Relaxed structures: C2 Ni5Ge3(001) on P63mc GaN(10-10)

1 cell of Ni5Ge3(001) on 2 of GaN(10-10), with [1-10] along [1-21-3]; the film is strained by −3.1% and −4.4% in the plane and +3.9% along its normal. The learned potential PET-MAD placed the film on the substrate, for up to three pairs of terminations. DFT then relaxed up to 6 Å on each side of the interface, with the rest of the substrate held and the rest of the film rigid, and the same atoms of each slab alone.

The interface (28 Ga, 18 Ge, 28 N and 30 Ni atoms), relaxed in r2SCAN+rVV10:
104
Lattice="3.1824 5.1828 0 -3.1824 5.1828 0 0 0 48" pbc="T T F"
N 0 3.224 6.574
N 0 8.407 6.574
Ga -0.001 5.015 6.838
Ga -0.001 10.198 6.838
Ga -1.59 2.605 7.378
Ga 1.593 2.605 7.378
N -1.592 5.841 7.452
N 1.591 5.841 7.452
N -1.59 3.223 9.299
N 1.592 3.223 9.299
Ga -1.592 5.163 9.353
Ga 1.59 5.163 9.353
N -0.002 0.646 10.216
Ga 0.001 2.606 10.206
N -0.002 5.829 10.216
Ga 0.001 7.788 10.206
Ga 0 0 12.055
N 0 3.23 12.055
Ga 0 5.183 12.055
N 0 8.413 12.055
Ga -1.591 2.591 12.974
Ga 1.591 2.591 12.974
N -1.591 5.822 12.974
N 1.591 5.822 12.974
N -1.591 3.23 14.811
N 1.591 3.23 14.811
Ga -1.591 5.183 14.811
Ga 1.591 5.183 14.811
N 0 0.639 15.73
Ga 0 2.591 15.73
N 0 5.822 15.73
Ga 0 7.774 15.73
Ga 0 0 17.567
N 0 3.23 17.567
Ga 0 5.183 17.567
N 0 8.413 17.567
Ga -1.591 2.591 18.486
Ga 1.591 2.591 18.486
N -1.591 5.822 18.486
N 1.591 5.822 18.486
N -1.582 3.232 20.32
N 1.594 3.23 20.327
Ga -1.584 5.181 20.314
Ga 1.584 5.18 20.311
N -0.001 0.661 21.188
Ga 0.01 7.759 21.225
Ga 0.003 2.609 21.261
N 0 5.81 21.251
Ga 3.161 5.188 22.983
N 0.056 8.425 23.033
N -0.003 3.236 23.123
Ga 0.019 5.181 23.108
N -1.616 5.936 23.892
N 1.624 5.761 24.003
Ga 1.664 2.743 24.052
Ga 1.588 7.738 24.081
Ge -2.147 5.522 25.623
Ni 1.935 4.686 25.733
Ni 0.993 8.52 26.3
Ge -0.005 3.616 26.556
Ni -1.259 7.56 26.638
Ge 0.694 6.299 26.867
Ni -0.266 1.344 27.275
Ni -1.258 5.327 27.777
Ge -0.326 9.399 28.118
Ni -1.1 3.134 28.788
Ni -0.065 7.162 28.965
Ge 0.858 1.959 29.275
Ni 1.998 6.004 29.585
Ge -0.021 4.883 29.858
Ni -2.282 4.879 30.101
Ni 1.944 3.682 30.403
Ge 1.057 7.782 30.98
Ni -1.17 6.691 31.502
Ni 0.976 5.477 31.872
Ge 0.025 0.423 32.118
Ni -1.174 4.399 32.355
Ge 0.813 3.196 32.623
Ni -0.138 8.512 32.898
Ni -1.173 2.117 33.237
Ge -0.259 6.211 33.77
Ni 2.009 5.132 34.315
Ni -0.132 3.923 34.648
Ge -2.365 4.045 34.922
Ni -1.182 8.028 35.183
Ge 0.008 1.644 35.445
Ni 0.955 6.947 35.675
Ni -1.173 5.735 36.041
Ge 1.057 4.622 36.589
Ni -1.164 3.572 37.138
Ni 1.004 2.371 37.428
Ni 2.12 6.357 37.788
Ge 0.077 7.467 37.762
Ge -2.21 5.304 38.339
Ni 2.215 4.069 38.71
Ni 0.119 5.311 38.767
Ge -0.367 2.901 39.339
Ni -1.373 7.121 39.827
Ni 2.626 5.842 40.255
Ni -1.469 4.828 40.582
Ni 0.833 3.963 40.958
Ge 0.399 6.17 41.111
Ge -0.148 8.8 41.153
Ni -1.258 2.646 41.474

The strained slab of C2 Ni5Ge3(001) alone (18 Ge and 30 Ni atoms), relaxed in r2SCAN+rVV10:
48
Lattice="3.1824 5.1828 0 -3.1824 5.1828 0 0 0 30.24" pbc="T T F"
Ge -2.297 5.575 7.09
Ni 2.005 4.55 7.668
Ge 0.581 6.27 7.993
Ge -0.05 3.604 8.106
Ni 0.895 8.54 8.086
Ni -1.35 7.435 8.228
Ni -0.448 1.39 8.882
Ni -1.318 5.301 9.363
Ge -0.329 9.471 9.835
Ni 0.085 7.145 10.309
Ni -0.993 3.168 10.433
Ge 0.976 1.943 10.766
Ni 2.096 6.065 11.319
Ge 0.059 4.973 11.389
Ni -2.195 4.885 11.74
Ni 1.987 3.66 11.988
Ge 1.039 7.797 12.552
Ni -1.164 6.697 13.111
Ni 0.982 5.482 13.481
Ge 0.031 0.428 13.726
Ni -1.167 4.404 13.963
Ge 0.819 3.201 14.232
Ni -0.132 8.517 14.506
Ni -1.167 2.122 14.846
Ge -0.253 6.216 15.379
Ni 2.015 5.137 15.924
Ni -0.126 3.928 16.257
Ge -2.359 4.051 16.53
Ni -1.176 8.033 16.792
Ge 0.014 1.649 17.054
Ni 0.961 6.952 17.284
Ni -1.167 5.74 17.649
Ge 1.063 4.627 18.198
Ni -1.158 3.578 18.747
Ni 1.01 2.376 19.036
Ni 2.126 6.362 19.397
Ge 0.083 7.472 19.37
Ge -2.204 5.309 19.948
Ni 2.221 4.074 20.319
Ni 0.126 5.316 20.375
Ge -0.361 2.906 20.948
Ni -1.367 7.126 21.435
Ni 2.632 5.847 21.863
Ni -1.463 4.833 22.191
Ni 0.839 3.968 22.567
Ge 0.405 6.175 22.72
Ge -0.142 8.805 22.761
Ni -1.252 2.651 23.083

The interface (28 Ga, 18 Ge, 28 N and 30 Ni atoms), relaxed in r2SCAN+rVV10:
104
Lattice="3.1824 5.1828 0 -3.1824 5.1828 0 0 0 48" pbc="T T F"
N 0 3.224 6.561
N 0 8.407 6.561
Ga -0.001 5.015 6.825
Ga -0.001 10.198 6.825
Ga -1.59 2.605 7.366
Ga 1.593 2.605 7.366
N -1.592 5.841 7.44
N 1.591 5.841 7.44
N -1.59 3.223 9.286
N 1.592 3.223 9.286
Ga -1.592 5.163 9.34
Ga 1.59 5.163 9.34
N -0.002 0.646 10.204
Ga 0.001 2.606 10.194
N -0.002 5.829 10.204
Ga 0.001 7.788 10.194
Ga 0 0 12.042
N 0 3.23 12.042
Ga 0 5.183 12.042
N 0 8.413 12.042
Ga -1.591 2.591 12.961
Ga 1.591 2.591 12.961
N -1.591 5.822 12.961
N 1.591 5.822 12.961
N -1.591 3.23 14.798
N 1.591 3.23 14.798
Ga -1.591 5.183 14.798
Ga 1.591 5.183 14.798
N 0 0.639 15.717
Ga 0 2.591 15.717
N 0 5.822 15.717
Ga 0 7.774 15.717
Ga 0 0 17.554
N 0 3.23 17.554
Ga 0 5.183 17.554
N 0 8.413 17.554
Ga -1.591 2.591 18.473
Ga 1.591 2.591 18.473
N -1.591 5.822 18.473
N 1.591 5.822 18.473
N -1.594 3.227 20.316
N 1.591 3.239 20.302
Ga -1.597 5.177 20.298
Ga 1.587 5.188 20.305
N 0.002 0.641 21.213
Ga 0.01 2.591 21.222
N -0.015 5.832 21.208
Ga -0.012 7.779 21.228
Ga 0 0.012 23.046
N 0.048 3.243 23.045
Ga -0.008 5.194 23.033
N -0.03 8.434 23.07
N 1.573 5.921 23.879
Ga -1.583 2.719 23.977
N -1.593 5.774 24.019
Ga -1.562 7.773 24.108
Ni -0.8 4.607 25.644
Ni 0.531 0.919 25.723
Ge 1.492 5.261 25.71
Ni 0.187 8.924 26.303
Ni 1.14 3.113 26.419
Ge -1.024 2.461 26.67
Ni -0.01 6.607 27.072
Ge -2.011 5.408 27.745
Ni 0.096 4.419 28.271
Ni 1.166 8.304 28.645
Ge -1.052 8.504 28.591
Ni 0.158 2.071 28.898
Ge 1.358 6.052 29.334
Ni -0.867 6.31 29.584
Ni -3.016 5 29.926
Ge -0.749 3.909 30.476
Ni 0.192 8.014 30.991
Ni -0.844 1.617 31.361
Ge -1.795 6.928 31.606
Ni 0.189 5.722 31.843
Ge 2.175 4.518 32.112
Ni -1.958 4.652 32.387
Ni 0.189 3.44 32.726
Ge 1.103 7.534 33.259
Ni 0.189 1.272 33.804
Ni 1.23 5.246 34.137
Ge -1.003 5.368 34.411
Ni 0.18 9.35 34.672
Ge 1.37 2.966 34.934
Ni -0.865 3.087 35.164
Ni 0.189 7.057 35.529
Ge 2.436 5.969 36.065
Ni 0.188 4.91 36.634
Ni -0.813 8.894 36.903
Ge -1.738 3.582 37.242
Ni 0.309 2.507 37.285
Ge -0.815 6.64 37.87
Ni -2.763 5.401 38.167
Ni 1.499 6.598 38.33
Ge 1.003 4.263 38.811
Ni 0.047 8.459 39.25
Ni 0.832 1.99 39.733
Ni -0.048 6.316 40.376
Ge -1.905 4.967 40.545
Ni 2.237 5.242 40.507
Ge -1.297 2.32 40.644
Ni 0.141 4.026 41.008
Ge -0.989 8.198 41.482

The strained slab of C2 Ni5Ge3(001) alone (18 Ge and 30 Ni atoms), relaxed in r2SCAN+rVV10:
48
Lattice="3.1824 5.1828 0 -3.1824 5.1828 0 0 0 30.24" pbc="T T F"
Ni 0.107 0.736 7.193
Ge 1.222 4.938 7.494
Ge -1.379 2.406 7.586
Ni -0.998 4.618 7.639
Ni -0.083 8.889 7.996
Ni 0.853 2.739 8.358
Ni -0.012 6.619 8.796
Ge -2.18 5.646 9.296
Ni -1.79 3.266 9.912
Ni 0.309 4.484 9.929
Ge -0.908 8.462 10.266
Ni 0.238 2.198 10.797
Ge 1.386 6.27 10.86
Ni -0.864 6.225 11.21
Ni -3.042 5 11.475
Ge -0.801 3.951 12.046
Ni 0.164 8.03 12.589
Ni -0.873 1.633 12.959
Ge -1.824 6.944 13.204
Ni 0.16 5.738 13.441
Ge 2.147 4.534 13.71
Ni -1.986 4.668 13.984
Ni 0.161 3.456 14.324
Ge 1.074 7.55 14.856
Ni 0.16 1.288 15.402
Ni 1.202 5.262 15.735
Ge -1.031 5.384 16.008
Ni 0.152 9.366 16.27
Ge 1.342 2.982 16.532
Ni -0.894 3.103 16.762
Ni 0.161 7.073 17.127
Ge 2.408 5.985 17.662
Ni 0.16 4.926 18.232
Ni -0.841 8.909 18.5
Ge -1.766 3.598 18.84
Ni 0.281 2.523 18.883
Ge -0.843 6.656 19.468
Ni -2.791 5.417 19.765
Ni 1.471 6.613 19.928
Ge 0.975 4.279 20.409
Ni 0.019 8.475 20.848
Ni 0.804 2.006 21.331
Ni -0.076 6.332 21.973
Ge -1.933 4.983 22.143
Ni 2.209 5.258 22.104
Ge -1.326 2.336 22.242
Ni 0.113 4.042 22.606
Ge -1.017 8.214 23.08

The interface (28 Ga, 18 Ge, 28 N and 30 Ni atoms), relaxed in r2SCAN+rVV10:
104
Lattice="3.1824 5.1828 0 -3.1824 5.1828 0 0 0 48" pbc="T T F"
N 0 3.224 6.559
N 0 8.407 6.559
Ga -0.001 5.015 6.823
Ga -0.001 10.198 6.823
Ga -1.59 2.605 7.363
Ga 1.593 2.605 7.363
N -1.592 5.841 7.437
N 1.591 5.841 7.437
N -1.59 3.223 9.284
N 1.592 3.223 9.284
Ga -1.592 5.163 9.338
Ga 1.59 5.163 9.338
N -0.002 0.646 10.201
Ga 0.001 2.606 10.191
N -0.002 5.829 10.201
Ga 0.001 7.788 10.191
Ga 0 0 12.04
N 0 3.23 12.04
Ga 0 5.183 12.04
N 0 8.413 12.04
Ga -1.591 2.591 12.959
Ga 1.591 2.591 12.959
N -1.591 5.822 12.959
N 1.591 5.822 12.959
N -1.591 3.23 14.796
N 1.591 3.23 14.796
Ga -1.591 5.183 14.796
Ga 1.591 5.183 14.796
N 0 0.639 15.715
Ga 0 2.591 15.715
N 0 5.822 15.715
Ga 0 7.774 15.715
Ga 0 0 17.552
N 0 3.23 17.552
Ga 0 5.183 17.552
N 0 8.413 17.552
Ga -1.591 2.591 18.471
Ga 1.591 2.591 18.471
N -1.591 5.822 18.471
N 1.591 5.822 18.471
N -1.589 3.225 20.308
N 1.591 3.223 20.315
Ga -1.595 5.176 20.297
Ga 1.583 5.174 20.296
N -0.012 0.64 21.2
Ga 0 2.587 21.23
N -0.003 5.808 21.21
Ga 0.003 7.756 21.22
Ga -3.169 5.175 23.018
Ga -0.031 5.168 23.047
N 0.045 8.412 23.047
N -0.012 3.233 23.084
N -1.604 5.914 23.856
N 1.56 5.759 23.955
Ga 1.615 7.692 23.974
Ga 1.61 2.74 24.071
Ni 2.328 4.851 25.554
Ge -1.798 5.755 25.773
Ni 0.487 6.349 25.848
Ni -0.462 1.958 26.405
Ni -1.438 7.944 26.534
Ge 0.747 8.533 26.559
Ni -0.341 4.289 27.064
Ge 1.691 5.392 27.706
Ni -0.457 6.453 28.255
Ge 0.686 2.372 28.646
Ni -1.553 2.575 28.596
Ni -0.522 8.787 28.945
Ge -1.712 4.815 29.305
Ni 0.511 4.588 29.59
Ni 2.66 5.878 29.896
Ge 0.397 6.949 30.451
Ni -0.531 2.849 30.986
Ni 0.51 9.241 31.319
Ge 1.46 3.936 31.593
Ni -0.54 5.136 31.854
Ge 0.65 1.155 32.116
Ni 1.597 6.217 32.346
Ni -0.531 7.429 32.711
Ge -1.466 3.334 33.247
Ni 2.654 4.424 33.773
Ni -1.564 5.638 34.143
Ge 0.667 5.509 34.389
Ni -0.531 1.533 34.626
Ge 1.456 2.737 34.894
Ni 0.505 7.786 35.169
Ni -0.531 3.815 35.508
Ge -2.8 4.904 36.041
Ni -0.54 5.959 36.623
Ni 0.459 1.976 36.869
Ge 1.385 7.293 37.236
Ni -0.667 8.365 37.272
Ge 0.46 4.23 37.855
Ni 2.41 5.47 38.149
Ni -1.854 4.277 38.314
Ge -1.364 6.611 38.791
Ni -0.401 2.412 39.231
Ni 1.989 3.699 39.72
Ni -0.309 4.552 40.367
Ni -2.593 5.629 40.49
Ge 1.548 5.905 40.52
Ge 0.94 8.549 40.621
Ni -0.5 6.844 40.986
Ge 0.629 2.669 41.471

The strained slab of C2 Ni5Ge3(001) alone (18 Ge and 30 Ni atoms), relaxed in r2SCAN+rVV10:
48
Lattice="3.1824 5.1828 0 -3.1824 5.1828 0 0 0 30.24" pbc="T T F"
Ni 2.695 4.942 7.192
Ge -1.601 5.923 7.49
Ni 0.618 6.242 7.633
Ge 0.999 8.454 7.581
Ni -0.297 1.972 7.991
Ni -1.234 8.121 8.352
Ni -0.366 4.241 8.792
Ge 1.797 5.215 9.295
Ni -0.684 6.377 9.923
Ni 1.412 7.594 9.904
Ge 0.529 2.398 10.264
Ge -1.766 4.593 10.838
Ni -0.619 8.663 10.788
Ni 0.481 4.634 11.219
Ni 2.663 5.86 11.474
Ge 0.419 6.907 12.036
Ni -0.525 2.826 12.598
Ni 0.517 9.217 12.931
Ge 1.466 3.913 13.204
Ni -0.533 5.113 13.466
Ge 0.657 1.132 13.728
Ni 1.604 6.194 13.958
Ni -0.524 7.406 14.323
Ge -1.46 3.311 14.858
Ni 2.661 4.4 15.385
Ni -1.558 5.615 15.755
Ge 0.674 5.486 16.001
Ni -0.525 1.51 16.238
Ge 1.462 2.714 16.506
Ni 0.511 7.763 16.781
Ni -0.524 3.792 17.12
Ge -2.793 4.881 17.653
Ni -0.534 5.936 18.235
Ni 0.465 1.952 18.481
Ge 1.392 7.27 18.847
Ni -0.661 8.342 18.884
Ge 0.467 4.207 19.466
Ni 2.416 5.447 19.761
Ni -1.847 4.254 19.926
Ge -1.358 6.588 20.402
Ni -0.394 2.389 20.843
Ni 1.996 3.675 21.331
Ni -0.302 4.529 21.978
Ni -2.586 5.606 22.102
Ge 1.554 5.882 22.132
Ge 0.947 8.526 22.233
Ni -0.493 6.821 22.598
Ge 0.635 2.646 23.083
